Relaxed surfaces of InNiRh2B (P4/mmm)

Miller indices refer to the conventional cell with roughly a = 4.1 Å, c = 3.9 Å. A slab's termination, or an adsorbate's site, needn't be the most stable one. Unless it was free, the lattice is the bulk crystal's, which may come from another functional.

A (100) slab (2 B, 2 In, 2 Ni and 4 Rh atoms), relaxed in RPBE with the first 5 atoms held:
10
Lattice="3.966 0 0 0 4.165 0 0 0 20.5874" pbc="T T F"
In 0 0 5.936
Rh 1.983 2.082 6.018
Rh 1.983 0 8.002
Ni 0 2.082 8.002
B 1.983 2.082 8.002
In 0 0 10.067
Rh 1.983 2.082 10.078
Ni 0 2.082 11.973
Rh 1.983 0 12.052
B 1.983 2.082 12.268

A (100) slab (2 B, 2 In, 2 Ni and 4 Rh atoms), relaxed in RPBE with the first 5 atoms held:
10
Lattice="3.966 0 0 0 4.165 0 0 0 20.5874" pbc="T T F"
B 1.983 2.082 5.814
Rh 1.983 0 6.025
Ni 0 2.082 6.106
In 0 0 8.002
Rh 1.983 2.082 8.002
Rh 1.983 0 10.036
Ni 0 2.082 10.077
B 1.983 2.082 10.092
In 0 0 12.126
Rh 1.983 2.082 12.064

A (100) slab with H added as an adsorbate (4 B, 1 H, 4 In, 4 Ni and 8 Rh atoms), relaxed in RPBE with the first 10 atoms held:
21
Lattice="3.966 4.165 0 -3.966 4.165 0 0 0 20.5874" pbc="T T F"
In 0 0 5.936
In 0 4.165 5.936
Rh -1.983 2.082 6.018
Rh 1.983 2.082 6.018
B -1.983 2.082 8.002
Ni 0 2.082 8.002
B 1.983 2.082 8.002
Rh -1.983 4.165 8.002
Rh 1.983 4.165 8.002
Ni 0 6.247 8.002
In 0 8.309 9.952
Rh -1.957 2.091 10.093
Rh 1.957 2.091 10.093
In 0 4.162 10.126
Ni 0 6.111 11.975
Ni 0 2.158 12.068
Rh -2.257 4.163 12.091
Rh 2.257 4.163 12.091
B -1.958 6.253 12.28
B 1.958 6.253 12.28
H 0 0.481 12.656

A (100) slab with H added as an adsorbate (4 B, 1 H, 4 In, 4 Ni and 8 Rh atoms), relaxed in RPBE with the first 10 atoms held:
21
Lattice="3.966 4.165 0 -3.966 4.165 0 0 0 20.5874" pbc="T T F"
In 0 0 5.936
In 0 4.165 5.936
Rh -1.983 2.082 6.018
Rh 1.983 2.082 6.018
B -1.983 2.082 8.002
Ni 0 2.082 8.002
B 1.983 2.082 8.002
Rh -1.983 4.165 8.002
Rh 1.983 4.165 8.002
Ni 0 6.247 8.002
In -0.005 4.16 10.028
Rh -1.964 2.07 10.078
Rh 1.97 2.075 10.084
In -0.002 8.314 10.101
Ni -0.048 2.083 12.002
Rh -1.919 4.171 12.037
Ni -0.036 6.228 11.953
Rh 1.879 4.211 12.061
B 1.959 2.083 12.321
B 1.934 6.265 12.289
H 1.099 2.859 13.1

A (100) slab with H added as an adsorbate (4 B, 1 H, 4 In, 4 Ni and 8 Rh atoms), relaxed in RPBE with the first 10 atoms held:
21
Lattice="3.966 4.165 0 -3.966 4.165 0 0 0 20.5874" pbc="T T F"
In 0 0 5.936
In 0 4.165 5.936
Rh -1.983 2.082 6.018
Rh 1.983 2.082 6.018
B -1.983 2.082 8.002
Ni 0 2.082 8.002
B 1.983 2.082 8.002
Rh -1.983 4.165 8.002
Rh 1.983 4.165 8.002
Ni 0 6.247 8.002
In 0 0 9.955
Rh -1.983 2.082 10.092
Rh 1.983 2.082 10.092
In 0 4.165 10.13
Ni 0 2.146 12.012
Ni 0 6.184 12.012
Rh -2.217 4.165 12.093
Rh 2.217 4.165 12.093
B -1.983 2.082 12.284
B 1.983 2.082 12.284
H 0 0 12.611

A (100) slab with H added as an adsorbate (4 B, 1 H, 4 In, 4 Ni and 8 Rh atoms), relaxed in RPBE with the first 10 atoms held:
21
Lattice="3.966 4.165 0 -3.966 4.165 0 0 0 20.5874" pbc="T T F"
In 0 0 5.936
In 0 4.165 5.936
Rh -1.983 2.082 6.018
Rh 1.983 2.082 6.018
B -1.983 2.082 8.002
Ni 0 2.082 8.002
B 1.983 2.082 8.002
Rh -1.983 4.165 8.002
Rh 1.983 4.165 8.002
Ni 0 6.247 8.002
Rh 1.981 2.09 10.087
In 0.005 4.165 10.058
In 3.96 4.165 10.06
Rh 1.981 6.239 10.087
Ni -0.001 2.087 11.985
Ni -0.001 6.243 11.985
Rh -1.982 4.165 12.082
Rh 1.982 4.165 12.053
B -1.985 2.093 12.291
B -1.985 6.237 12.291
H -1.97 4.165 13.657

A (100) slab with CO added as an adsorbate (4 B, 1 C, 4 In, 4 Ni, 1 O and 8 Rh atoms), relaxed in RPBE with the first 10 atoms held:
22
Lattice="3.966 4.165 0 -3.966 4.165 0 0 0 20.5874" pbc="T T F"
In 0 0 5.936
In 0 4.165 5.936
Rh -1.983 2.082 6.018
Rh 1.983 2.082 6.018
B -1.983 2.082 8.002
Ni 0 2.082 8.002
B 1.983 2.082 8.002
Rh -1.983 4.165 8.002
Rh 1.983 4.165 8.002
Ni 0 6.247 8.002
Rh -1.983 2.154 10.095
In 0.015 4.164 10.062
In 3.952 4.165 10.059
Rh -1.983 6.175 10.095
Ni 0.001 2.085 11.965
Rh 1.987 4.164 11.999
Ni 0.001 6.244 11.964
B 1.984 2.112 12.253
Rh -1.984 4.164 12.296
B 1.984 6.216 12.253
C -1.988 4.165 14.169
O -1.988 4.166 15.324

A (100) slab with CO added as an adsorbate (4 B, 1 C, 4 In, 4 Ni, 1 O and 8 Rh atoms), relaxed in RPBE with the first 10 atoms held:
22
Lattice="3.966 4.165 0 -3.966 4.165 0 0 0 20.5874" pbc="T T F"
B -1.983 2.082 5.814
B 1.983 2.082 5.814
Rh -1.983 4.165 6.025
Rh 1.983 4.165 6.025
Ni 0 2.082 6.106
Ni 0 6.247 6.106
In 0 0 8.002
Rh -1.983 2.082 8.002
Rh 1.983 2.082 8.002
In 0 4.165 8.002
Rh 1.984 4.135 10.04
Rh -1.982 4.195 10.04
B -1.981 2.083 10.093
Ni 0.013 2.083 10.07
B -1.981 6.248 10.086
Ni -0.01 6.248 10.071
Rh -1.98 2.082 12.049
In -3.964 4.165 12.093
In 0.002 4.166 12.093
Rh 1.985 2.084 12.268
C -1.981 6.248 14.171
O -1.981 6.247 15.334

A (100) slab with CO added as an adsorbate (4 B, 1 C, 4 In, 4 Ni, 1 O and 8 Rh atoms), relaxed in RPBE with the first 10 atoms held:
22
Lattice="3.966 4.165 0 -3.966 4.165 0 0 0 20.5874" pbc="T T F"
In 0 0 5.936
In 0 4.165 5.936
Rh -1.983 2.082 6.018
Rh 1.983 2.082 6.018
B -1.983 2.082 8.002
Ni 0 2.082 8.002
B 1.983 2.082 8.002
Rh -1.983 4.165 8.002
Rh 1.983 4.165 8.002
Ni 0 6.247 8.002
In 0 4.165 9.93
In -0.001 0 10.087
Rh -1.983 2.083 10.117
Rh 1.982 2.083 10.117
Ni -0.001 1.846 12.042
Ni -0.001 6.484 12.042
Rh -1.511 4.166 12.201
Rh 1.509 4.166 12.201
B -1.984 2.084 12.251
B 1.982 2.084 12.251
C -0.001 4.168 13.589
O -0.001 4.169 14.768
